Relaxed structures from a DFT study of these cases:
- a Ga vacancy near the interface of amorphous Al2O3 on amorphous InGa3Zn2O8
- a Ga vacancy with added 2 H near the interface of amorphous Al2O3 on amorphous InGa3Zn2O8

They can include metastable forms and reference structures, such as a clean host or a free molecule. Learned potentials proposed many of the starting structures, and made any amorphous part.

A periodic cell (Al52Ga29H2In10O158Zn20, net moment 1 μB), relaxed in HSE06:
271
Lattice="11 0 0 0 11 0 0 0 25.3497" pbc="T T T"
Ga 8.374 3.921 0.225
O 7.867 9.356 0.222
O 0.284 9.906 0.276
In 2.539 3.892 0.392
Zn 7.536 0.3 0.687
Zn 3.61 0.678 0.674
O 5.63 7.185 0.726
Ga 5.545 5.231 0.942
Ga 9.588 9.081 0.913
Ga 3.44 7.327 0.978
O 3.689 5.461 1.118
O 8.952 5.476 1.145
O 5.797 3.179 1.196
In 10.979 6.189 1.229
O 1.517 7.718 1.174
O 8.984 2.843 1.603
O 0.351 0.996 1.741
O 2.981 2.304 1.666
Zn 10.932 2.883 1.661
O 3.285 10.121 1.743
Zn 1.442 9.695 1.885
O 8.977 10.534 2.133
O 6.275 0.34 2.177
O 0.737 4.486 2.34
O 9.87 7.789 2.311
Ga 6.031 2.081 2.608
O 3.924 7.81 2.747
O 5.976 5.496 2.786
Zn 8.304 6.396 2.766
Ga 10.282 0.38 3.12
O 7.247 7.981 3.115
Zn 8.67 3.639 3.286
Ga 5.606 7.275 3.3
Ga 2.808 2.012 3.443
Ga 3.841 9.877 3.454
In 7.277 9.992 3.45
O 0.365 9.834 3.581
O 7.257 2.417 3.946
O 4.638 2.521 3.851
Zn 4.76 4.555 3.9
O 0.952 6.73 3.884
Ga 10.707 8.074 3.94
O 2.849 0.354 4.133
Ga 1.252 4.823 4.074
O 9.976 1.818 4.276
O 8.676 5.213 4.304
Zn 2.804 7.133 4.297
O 5.412 9.758 4.379
O 1.743 2.957 4.556
O 3.097 5.2 4.69
O 8.597 10.654 4.943
O 2.949 8.918 5.008
O 5.113 7.21 5.131
Zn 1.586 10.328 5.108
Ga 8.275 1.488 5.218
Ga 5.456 2.421 5.557
O 5.873 4.229 5.616
O 9.988 7.987 5.593
Zn 10.681 2.894 5.828
O 0.503 4.685 5.812
Ga 4.613 8.845 5.949
O 6.619 1.138 6.15
In 7.773 4.961 6.194
Zn 4.774 5.847 6.39
O 8.733 2.832 6.493
In 2.414 3.854 6.512
Zn 10.697 6.317 6.562
O 4.006 2.429 6.72
In 9.062 9.525 6.669
O 0.546 10.267 6.68
O 4.509 10.416 6.987
O 7.036 9.127 7.162
O 0.919 2.444 7.404
O 1.307 7.04 7.405
Ga 6.28 10.78 7.427
O 9.149 5.704 7.471
O 6.291 5.978 7.614
Ga 0.818 8.72 7.745
Zn 1.444 0.574 7.753
O 3.629 5.072 7.759
O 4.187 8.008 7.776
O 8.745 0.2 8.083
Ga 4.381 1.878 8.422
O 10.063 8.742 8.388
In 7.975 2.194 8.45
O 6.067 1.168 8.702
Zn 2.797 6.678 8.676
In 6.162 7.802 8.706
Ga 3.825 9.74 8.657
O 3.086 0.694 8.864
Ga 5.401 4.773 8.901
O 1.997 9.45 8.91
O 7.065 3.956 9.044
Ga 0.285 2.694 9.157
Zn 8.729 5.082 9.227
O 9.583 3.19 9.506
O 5.495 9.718 9.543
O 0.196 0.829 9.635
O 4.4 3.25 9.645
O 1.505 3.897 9.798
Ga 9.505 10.974 9.784
O 4.964 6.266 9.944
Ga 9.421 7.907 9.871
O 7.686 7.361 10.023
Zn 1.872 10.954 10.346
O 9.948 6.231 10.388
Zn 6.233 0.261 10.565
O 8.152 1.049 10.562
O 2.093 6.787 10.566
Ga 2.934 3.189 10.745
H 5.211 6.4 10.872
O 9.678 9.491 10.9
In 0.637 5.377 11.172
O 3.035 9.724 11.281
O 2.337 1.621 11.485
In 9.102 2.616 11.677
H 3.289 5.384 11.67
Zn 7.904 6.359 11.78
Ga 2.249 8.181 11.796
O 10.891 3.578 12.045
O 3.277 4.484 12.035
O 5.263 1.011 12.079
O 8.124 4.495 12.125
O 5.976 7.262 12.306
Zn 3.659 0.055 12.538
O 0.527 8.272 12.71
Ga 9.871 9.091 12.741
O 10.259 1.073 12.795
Ga 1.053 1.434 12.849
O 8.448 7.903 12.932
O 0.8 5.582 13.266
Ga 6.143 1.867 13.416
O 2.839 7.485 13.364
O 8 2.148 13.606
O 5.958 3.689 13.635
Ga 6.794 8.417 13.618
O 1.978 10.979 13.555
Zn 4.16 4.341 13.738
Al 0.147 4.059 13.798
Al 7.801 4.099 13.821
O 6.591 10.192 13.832
O 1.331 2.756 14.027
Al 1.034 7.103 14.07
O 9.736 10.036 14.328
Ga 9.431 0.955 14.564
O 9.538 4.093 14.571
O 7.519 5.633 14.758
O 4.248 5.808 15.024
O 10.459 7.286 15.018
Al 3.581 7.524 15.013
O 5.939 7.68 15.113
O 5.522 1.43 15.155
O 3.467 9.351 15.196
Al 2.086 10.474 15.225
Al 6.482 10.936 15.398
O 3.31 3.497 15.486
O 2.001 6.761 15.535
Al 5.923 5.883 15.646
Al 8.959 6.444 15.561
Al 10.089 8.929 15.684
O 10.549 1.919 15.85
Al 1.469 2.506 15.813
O 8.108 0.421 15.917
O 0.806 4.253 15.904
Al 2.488 5.098 15.926
O 2.334 0.988 16.062
O 8.478 8.166 16.074
O 0.71 9.653 16.066
Al 4.811 2.789 16.173
Al 9.909 3.612 16.371
O 5.887 4.192 16.462
O 5.845 9.808 16.568
Al 6.807 8.25 16.727
Al 4.178 9.365 16.844
O 8.197 2.929 16.947
O 9.106 5.24 16.888
O 4.086 7.633 16.994
O 6.772 6.419 17.199
Al 7.427 4.494 17.329
Al 8.1 1.27 17.483
O 4.401 2.002 17.664
O 2.681 5.245 17.664
O 2.954 10.219 17.655
O 1.63 2.582 17.788
Al 1.183 9.623 17.835
Al 2.773 1.054 17.927
Al 2.933 6.942 18.143
O 10.425 3.502 18.217
O 6.659 0.666 18.322
O 1.522 7.96 18.279
O 10.379 9.141 18.312
Al 1.288 4.334 18.403
O 9.481 0.855 18.505
O 7.03 8.58 18.465
O 1.015 0.252 18.61
Al 0.036 1.836 18.569
O 0.249 5.751 18.652
Al 7.386 6.861 18.936
Al 9.586 5.083 18.984
Al 10.868 7.47 19.018
O 7.638 4.803 19.067
O 9.12 6.871 19.131
Al 5.251 1.592 19.198
Al 6.512 10.099 19.379
Al 9.585 10.297 19.397
O 4.846 9.376 19.604
O 3.524 0.961 19.662
O 3.595 6.798 19.762
O 6.081 2.936 20.132
O 2.007 4.255 20.108
O 6.096 6.469 20.093
O 8.076 10.136 20.248
O 0.592 1.932 20.277
Al 1.1 0.183 20.504
Al 6.271 4.723 20.513
O 5.826 0.486 20.61
Al 5.022 7.853 20.612
O 2.216 9.772 20.605
O 9.903 4.702 20.704
O 0.296 7.511 20.737
Al 3.903 10.492 20.658
Al 3.068 5.516 20.829
O 10.541 10.402 20.835
Al 1.433 3.046 21.279
O 4.495 4.621 21.396
Al 6.681 1.835 21.474
Al 1.838 8.171 21.546
Al 0.17 5.831 21.561
O 6.349 8.633 21.589
O 1.932 6.267 21.94
O 3.708 8.215 21.866
Al 7.721 9.592 21.894
O 8.355 2.357 21.976
O 7.294 4.892 22.032
Al 8.973 4.221 22.154
O 1.131 0.434 22.3
O 2.813 2.456 22.268
O 0.546 4.005 22.42
O 4.034 10.939 22.474
Al 10.738 10.207 22.618
Al 4.253 3.404 22.657
O 9.204 9.068 22.727
O 5.734 2.461 22.845
O 9.897 6.03 22.794
O 7.214 0.111 22.856
Al 2.61 0.831 23.053
O 0.931 8.857 23.05
Al 6.668 5.774 23.441
O 5.105 6.413 23.443
Al 8.543 1.377 23.464
Al 9.344 7.482 23.541
Al 4.306 7.928 23.471
Al 5.489 10.811 23.512
O 10.044 0.495 23.886
O 9.337 3.761 23.946
O 7.674 7.116 24.028
Al 0.098 3.982 24.078
O 5.476 9.152 24.14
O 4.134 3.495 24.417
O 2.978 8.029 24.632
O 2.174 0.563 24.703
Al 5.781 2.592 24.763
O 6.708 4.588 24.828
Al 1.143 8.401 24.781
O 5.187 0.864 24.894
O 7.595 1.914 24.869
O 0.984 5.161 25.019
O 10.355 7.714 24.984
O 0.582 2.607 25.077
Al 6.659 8.185 25.052
Al 0.462 0.764 25.223

A periodic cell (Al52Ga29H2In10O158Zn20, charge -1), relaxed in HSE06:
271
Lattice="11 0 0 0 11 0 0 0 25.3497" pbc="T T T"
Ga 8.373 3.921 0.233
O 7.863 9.344 0.232
O 0.286 9.889 0.273
In 2.53 3.878 0.405
Zn 7.528 0.294 0.679
Zn 3.604 0.655 0.665
O 5.615 7.173 0.736
Ga 9.585 9.062 0.926
Ga 5.536 5.22 0.968
Ga 3.432 7.316 1.003
O 3.68 5.449 1.125
O 5.781 3.164 1.204
O 8.946 5.473 1.161
In 10.974 6.17 1.239
O 1.506 7.7 1.185
O 8.979 2.84 1.61
O 0.344 0.981 1.732
O 2.98 2.281 1.667
Zn 10.927 2.87 1.658
O 3.294 10.092 1.739
Zn 1.446 9.681 1.886
O 8.985 10.518 2.136
O 6.278 0.327 2.172
O 0.748 4.468 2.345
O 9.872 7.774 2.327
Ga 6.031 2.066 2.619
O 5.967 5.481 2.808
Zn 8.305 6.361 2.807
O 3.92 7.792 2.777
Ga 10.29 0.363 3.126
O 7.249 7.957 3.117
Zn 8.682 3.593 3.323
Ga 5.606 7.26 3.337
In 7.288 9.974 3.443
Ga 2.824 1.996 3.45
Ga 3.852 9.838 3.46
O 0.379 9.819 3.587
O 4.648 2.501 3.874
O 0.957 6.717 3.904
O 7.259 2.374 3.958
Zn 4.777 4.538 3.955
Ga 10.714 8.062 3.955
O 2.869 0.329 4.117
Ga 1.274 4.8 4.086
O 9.967 1.799 4.272
O 8.659 5.172 4.338
Zn 2.804 7.125 4.365
O 5.432 9.727 4.374
O 1.757 2.935 4.562
O 3.101 5.191 4.697
O 8.599 10.617 4.951
O 2.993 8.91 5.052
Zn 1.617 10.317 5.117
Ga 8.266 1.445 5.243
O 5.136 7.187 5.168
Ga 5.45 2.378 5.596
O 9.975 7.966 5.603
O 5.878 4.19 5.661
Zn 10.683 2.856 5.839
O 0.505 4.654 5.813
Ga 4.688 8.84 5.989
O 6.621 1.102 6.188
In 7.777 4.907 6.261
Zn 4.785 5.836 6.444
O 8.746 2.78 6.509
In 2.392 3.821 6.567
Zn 10.691 6.282 6.564
In 9.017 9.461 6.683
O 0.552 10.295 6.663
O 3.999 2.401 6.755
O 4.564 10.401 7.025
O 7.002 9.05 7.165
O 1.288 7.097 7.322
O 0.899 2.392 7.396
O 9.178 5.644 7.494
Ga 6.342 10.744 7.526
O 6.289 5.955 7.671
Ga 0.81 8.765 7.727
Zn 1.494 0.554 7.777
O 3.583 5.084 7.76
O 4.236 7.988 7.84
O 8.645 0.116 8.089
Ga 4.402 1.853 8.459
In 7.992 2.156 8.478
O 10.087 8.845 8.467
Zn 2.753 6.736 8.573
Ga 3.865 9.731 8.685
O 6.084 1.157 8.759
In 6.216 7.755 8.825
O 3.123 0.661 8.907
Ga 5.444 4.727 8.948
O 2.025 9.454 8.881
O 7.118 3.935 9.04
Ga 0.278 2.639 9.178
Zn 8.828 5.096 9.317
O 9.574 3.124 9.537
O 0.176 0.755 9.604
O 5.557 9.703 9.568
O 4.43 3.24 9.658
O 1.547 3.82 9.691
Ga 9.524 10.83 9.763
O 7.91 7.226 9.926
Ga 9.649 7.818 9.947
O 5.147 6.152 10.099
O 10.306 6.167 10.26
Zn 1.831 10.883 10.37
H 4.275 6.224 10.514
O 2.227 6.912 10.501
O 8.196 0.923 10.581
Zn 6.256 0.246 10.659
Ga 2.956 3.179 10.768
O 9.876 9.415 11
In 0.976 5.323 11.181
O 3.034 9.731 11.345
O 2.265 1.599 11.444
In 9.039 2.573 11.684
Zn 7.736 6.465 11.768
Ga 2.462 8.107 11.902
O 5.175 1.132 12.035
O 10.953 3.406 11.977
O 2.922 4.509 11.965
O 8.265 4.65 12.072
O 6.16 7.579 12.242
H 5.201 7.439 12.397
Zn 3.566 0.189 12.505
Ga 0.977 1.608 12.817
Ga 10.019 9.079 12.874
O 10.177 1.102 12.962
O 8.611 7.887 13.036
O 0.773 8.276 12.978
O 3.666 7.315 13.059
Zn 4.222 5.126 13.155
Ga 5.943 2.199 13.295
O 0.518 5.622 13.26
O 7.781 2.364 13.41
O 1.875 0.104 13.519
O 5.843 4.041 13.459
Ga 6.93 8.488 13.645
Al 10.998 4.026 13.663
Al 7.787 4.205 13.716
O 6.694 10.255 13.754
O 1.21 2.845 14.126
Al 0.729 7.013 14.251
O 9.844 9.975 14.502
O 9.509 3.986 14.592
Ga 9.616 0.857 14.735
O 7.54 5.679 14.748
Al 3.762 7.536 14.871
O 5.502 1.562 15.038
O 4.258 5.754 15.075
O 5.867 7.691 15.067
O 3.408 9.362 15.055
Al 2.03 10.515 15.137
O 2.114 6.774 15.247
Al 6.498 0.069 15.254
O 10.406 7.271 15.361
O 3.216 3.469 15.64
Al 5.938 5.837 15.605
Al 8.818 6.524 15.714
O 8.112 0.503 15.874
Al 1.556 2.576 15.874
Al 2.609 5.136 15.881
O 10.6 1.89 16.019
Al 10.075 8.96 16.011
O 2.349 0.978 16.056
Al 4.765 2.822 16.142
O 8.351 8.254 16.081
O 0.78 9.662 16.085
O 0.835 4.307 16.189
Al 9.917 3.607 16.399
O 5.905 4.173 16.435
O 5.817 9.921 16.422
Al 6.667 8.303 16.685
Al 4.155 9.459 16.673
O 9.056 5.219 16.917
O 8.195 2.916 17.004
O 4.108 7.74 16.958
O 6.763 6.436 17.152
Al 7.404 4.452 17.348
Al 8.094 1.263 17.489
O 4.448 1.992 17.645
O 2.71 5.38 17.626
O 3.032 10.247 17.668
O 1.659 2.553 17.839
Al 1.292 9.662 17.797
Al 2.819 1.08 17.914
Al 2.988 7.039 18.139
O 10.287 9.126 18.091
O 10.404 3.499 18.248
Al 1.248 4.389 18.198
O 6.663 0.648 18.321
O 1.52 8.001 18.267
O 6.927 8.605 18.418
O 9.473 0.822 18.498
Al 0.043 1.831 18.529
O 1.003 0.215 18.612
O 0.205 5.783 18.584
Al 7.344 6.892 18.891
Al 9.562 5.099 18.951
Al 10.854 7.473 18.955
O 7.598 4.837 19.068
O 9.085 6.914 19.081
Al 5.27 1.603 19.193
Al 9.57 10.255 19.341
Al 6.497 10.116 19.376
O 3.55 0.978 19.66
O 4.86 9.397 19.692
O 3.589 6.853 19.773
O 1.955 4.292 20.027
O 6.078 2.969 20.118
O 6.084 6.503 20.089
O 8.072 10.056 20.224
O 0.564 1.903 20.267
Al 1.072 0.168 20.487
Al 6.261 4.758 20.507
O 5.872 0.523 20.618
O 2.217 9.774 20.598
O 9.867 4.745 20.678
O 0.283 7.533 20.678
Al 5.016 7.869 20.662
Al 3.883 10.515 20.665
Al 3.031 5.517 20.764
O 10.537 10.325 20.782
Al 1.402 3.08 21.201
O 4.46 4.634 21.369
Al 6.676 1.891 21.466
Al 0.143 5.854 21.511
Al 1.834 8.166 21.529
O 6.339 8.602 21.676
O 1.902 6.266 21.895
O 3.686 8.213 21.902
Al 7.713 9.576 21.896
O 8.351 2.365 21.988
O 7.282 4.901 22.034
O 2.771 2.473 22.232
Al 8.98 4.253 22.155
O 1.105 0.395 22.286
O 0.5 3.994 22.382
O 4.024 10.963 22.468
Al 4.219 3.417 22.639
Al 10.727 10.172 22.595
O 9.198 9.056 22.725
O 5.718 2.491 22.835
O 9.888 6.05 22.765
O 7.216 0.084 22.876
Al 2.579 0.847 23.03
O 0.915 8.824 23.042
Al 8.525 1.349 23.457
Al 6.657 5.766 23.456
O 5.091 6.399 23.455
Al 4.295 7.915 23.496
Al 5.48 10.797 23.509
Al 9.331 7.476 23.55
O 10.033 0.475 23.874
O 9.331 3.804 23.953
O 7.665 7.104 24.05
Al 0.098 3.971 24.058
O 5.448 9.151 24.176
O 4.105 3.483 24.405
O 2.166 0.566 24.686
O 2.963 8.01 24.65
Al 5.767 2.598 24.758
O 6.694 4.577 24.841
Al 1.134 8.381 24.782
O 5.183 0.865 24.884
O 7.592 1.912 24.863
O 0.979 5.145 25.013
O 10.345 7.699 24.991
O 0.562 2.594 25.066
Al 6.646 8.178 25.067
Al 0.451 0.748 25.212

A periodic cell (Al52Ga29H2In10O158Zn20, charge -1), relaxed in HSE06:
271
Lattice="11 0 0 0 11 0 0 0 25.3497" pbc="T T T"
Ga 8.371 3.926 0.226
O 7.861 9.344 0.227
O 0.277 9.888 0.266
In 2.527 3.882 0.4
Zn 7.532 0.293 0.686
Zn 3.592 0.67 0.664
O 5.617 7.176 0.739
Ga 9.58 9.062 0.927
Ga 5.534 5.222 0.96
Ga 3.418 7.318 0.996
O 3.677 5.453 1.12
O 5.774 3.169 1.199
O 8.94 5.478 1.16
In 10.972 6.168 1.242
O 1.497 7.702 1.18
O 8.987 2.846 1.597
O 0.338 0.976 1.725
O 2.973 2.293 1.672
Zn 10.936 2.867 1.663
O 3.283 10.107 1.735
Zn 1.437 9.691 1.878
O 8.98 10.52 2.132
O 6.282 0.337 2.179
O 9.877 7.776 2.333
O 0.744 4.47 2.357
Ga 6.04 2.078 2.617
O 5.972 5.492 2.797
Zn 8.305 6.387 2.799
O 3.912 7.804 2.761
Ga 10.285 0.364 3.126
O 7.245 7.979 3.109
Zn 8.695 3.632 3.297
Ga 5.603 7.276 3.304
Ga 2.831 2.013 3.458
Ga 3.842 9.857 3.452
In 7.287 9.991 3.464
O 0.377 9.822 3.582
O 7.285 2.404 3.934
O 4.658 2.51 3.878
O 0.976 6.715 3.903
Zn 4.794 4.55 3.953
Ga 10.729 8.059 3.959
O 2.861 0.344 4.119
Ga 1.287 4.804 4.097
O 9.999 1.82 4.261
O 8.685 5.202 4.324
Zn 2.823 7.127 4.36
O 5.42 9.747 4.37
O 1.767 2.946 4.576
O 3.119 5.191 4.715
O 8.635 10.651 4.935
O 2.971 8.925 5.035
O 5.114 7.211 5.133
Zn 1.6 10.336 5.113
Ga 8.296 1.485 5.218
Ga 5.465 2.408 5.6
O 5.91 4.211 5.643
O 10.021 7.98 5.619
Zn 10.733 2.855 5.838
O 0.542 4.668 5.84
Ga 4.649 8.857 5.972
O 6.65 1.129 6.157
In 7.819 4.942 6.246
Zn 4.819 5.86 6.418
O 8.777 2.809 6.494
In 2.426 3.857 6.595
Zn 10.753 6.306 6.6
In 9.123 9.535 6.688
O 0.557 10.282 6.675
O 4.032 2.442 6.777
O 4.579 10.435 6.996
O 7.092 9.122 7.154
O 0.94 2.389 7.405
O 1.374 7.07 7.376
O 9.225 5.659 7.5
Ga 6.35 10.78 7.477
O 6.356 5.995 7.602
Ga 0.874 8.739 7.74
Zn 1.527 0.541 7.798
O 3.673 5.104 7.788
O 4.27 8.029 7.796
O 8.756 0.168 8.1
Ga 4.444 1.909 8.489
In 8.027 2.181 8.459
O 10.148 8.815 8.46
O 6.127 1.185 8.73
Zn 2.86 6.738 8.696
In 6.289 7.81 8.731
Ga 3.909 9.769 8.67
O 2.069 9.527 8.845
O 3.176 0.703 8.925
Ga 5.471 4.788 8.915
O 7.135 3.969 9.023
Ga 0.309 2.65 9.18
Zn 8.855 5.082 9.299
O 9.6 3.132 9.534
O 5.589 9.732 9.545
O 0.221 0.781 9.643
O 4.474 3.292 9.695
O 1.561 3.855 9.689
Ga 9.561 10.874 9.795
O 5.093 6.311 9.933
Ga 9.661 7.84 9.938
O 7.9 7.319 9.959
O 10.208 6.162 10.357
Zn 1.883 10.918 10.382
O 2.045 7.001 10.5
Zn 6.278 0.258 10.639
O 8.208 0.942 10.59
Ga 2.973 3.223 10.774
H 5.375 6.43 10.85
O 9.895 9.437 11.001
In 0.949 5.339 11.196
O 3.045 9.735 11.354
O 2.298 1.635 11.458
In 9.047 2.574 11.695
Zn 7.926 6.456 11.766
Ga 2.436 8.12 11.911
O 5.193 1.124 12.023
O 10.958 3.412 11.983
O 2.892 4.535 11.989
O 8.256 4.609 12.09
O 6.087 7.355 12.283
Zn 3.585 0.189 12.514
H 5.111 7.361 12.509
Ga 0.99 1.618 12.812
Ga 10.011 9.095 12.871
O 10.188 1.1 12.956
O 8.586 7.898 13.008
O 0.753 8.293 13.012
O 3.636 7.339 13.077
Zn 4.197 5.081 13.19
Ga 5.947 2.179 13.296
O 0.484 5.63 13.277
O 7.786 2.338 13.433
O 1.883 0.112 13.514
O 5.836 4.016 13.475
Ga 6.875 8.417 13.601
Al 10.992 4.025 13.675
Al 7.779 4.183 13.738
O 6.638 10.187 13.73
O 1.201 2.845 14.134
Al 0.709 7.018 14.268
O 9.814 9.976 14.499
O 9.5 3.969 14.6
Ga 9.595 0.863 14.723
O 7.536 5.669 14.753
Al 3.736 7.529 14.887
O 5.484 1.53 15.027
O 4.239 5.743 15.078
O 5.847 7.67 15.066
O 3.387 9.357 15.066
Al 2.013 10.51 15.131
Al 6.477 0.028 15.226
O 2.094 6.762 15.261
O 10.381 7.268 15.374
O 3.207 3.457 15.641
Al 5.925 5.821 15.6
Al 8.796 6.518 15.741
O 8.084 0.486 15.855
Al 1.544 2.564 15.879
Al 2.591 5.122 15.887
O 10.583 1.878 16.019
Al 10.049 8.96 16.009
O 2.334 0.966 16.059
Al 4.754 2.8 16.134
O 8.33 8.25 16.087
O 0.758 9.66 16.079
O 0.824 4.296 16.195
Al 9.903 3.592 16.404
O 5.894 4.156 16.428
O 5.798 9.905 16.418
Al 6.646 8.292 16.682
Al 4.137 9.454 16.68
O 9.042 5.202 16.927
O 8.18 2.899 17.001
O 4.092 7.731 16.957
O 6.752 6.421 17.147
Al 7.388 4.433 17.351
Al 8.073 1.242 17.475
O 4.436 1.977 17.641
O 2.698 5.368 17.631
O 3.014 10.237 17.676
O 1.644 2.542 17.841
Al 1.271 9.654 17.791
Al 2.804 1.07 17.916
Al 2.971 7.03 18.138
O 10.272 9.118 18.089
Al 1.235 4.378 18.202
O 6.647 0.633 18.318
O 10.389 3.486 18.251
O 1.503 7.992 18.261
O 6.906 8.591 18.416
O 9.454 0.81 18.488
Al 0.025 1.819 18.529
O 0.984 0.205 18.613
O 0.192 5.772 18.585
Al 7.328 6.881 18.889
Al 9.548 5.088 18.95
Al 10.84 7.463 18.951
O 7.581 4.825 19.069
O 9.069 6.904 19.076
Al 5.257 1.591 19.19
Al 9.556 10.247 19.339
Al 6.482 10.104 19.373
O 3.536 0.971 19.662
O 4.845 9.389 19.69
O 3.573 6.847 19.771
O 1.944 4.283 20.026
O 6.063 2.958 20.117
O 6.068 6.492 20.086
O 8.058 10.044 20.221
O 0.55 1.895 20.267
Al 1.059 0.16 20.486
Al 6.246 4.747 20.505
O 5.858 0.512 20.616
O 2.203 9.767 20.598
O 9.853 4.738 20.678
O 0.269 7.526 20.674
Al 5.003 7.861 20.659
Al 3.87 10.506 20.665
Al 3.018 5.51 20.763
O 10.522 10.321 20.781
Al 1.39 3.071 21.2
O 4.448 4.629 21.369
Al 6.665 1.88 21.464
Al 0.131 5.847 21.509
Al 1.821 8.159 21.526
O 6.328 8.591 21.672
O 1.889 6.261 21.893
O 3.675 8.207 21.899
Al 7.699 9.569 21.893
O 8.338 2.36 21.985
O 7.269 4.896 22.031
O 2.761 2.466 22.23
Al 8.965 4.245 22.152
O 1.094 0.389 22.285
O 0.493 3.992 22.38
O 4.013 10.957 22.468
Al 4.21 3.409 22.637
Al 10.714 10.168 22.593
O 9.186 9.053 22.724
O 5.707 2.483 22.833
O 9.879 6.046 22.765
O 7.204 0.081 22.87
Al 2.568 0.841 23.027
O 0.902 8.818 23.038
Al 8.513 1.345 23.455
Al 6.648 5.766 23.451
O 5.081 6.397 23.46
Al 9.323 7.473 23.549
Al 4.288 7.916 23.493
Al 5.469 10.799 23.511
O 10.022 0.473 23.871
O 9.323 3.8 23.947
O 7.657 7.103 24.045
Al 0.091 3.97 24.055
O 5.442 9.15 24.173
O 4.099 3.483 24.402
O 2.955 8.013 24.646
O 2.156 0.566 24.684
Al 5.762 2.595 24.756
O 6.691 4.578 24.836
Al 1.123 8.379 24.778
O 5.172 0.866 24.884
O 7.583 1.908 24.861
O 0.971 5.144 25.014
O 10.336 7.696 24.992
O 0.558 2.594 25.062
Al 6.642 8.18 25.065
Al 0.441 0.748 25.207
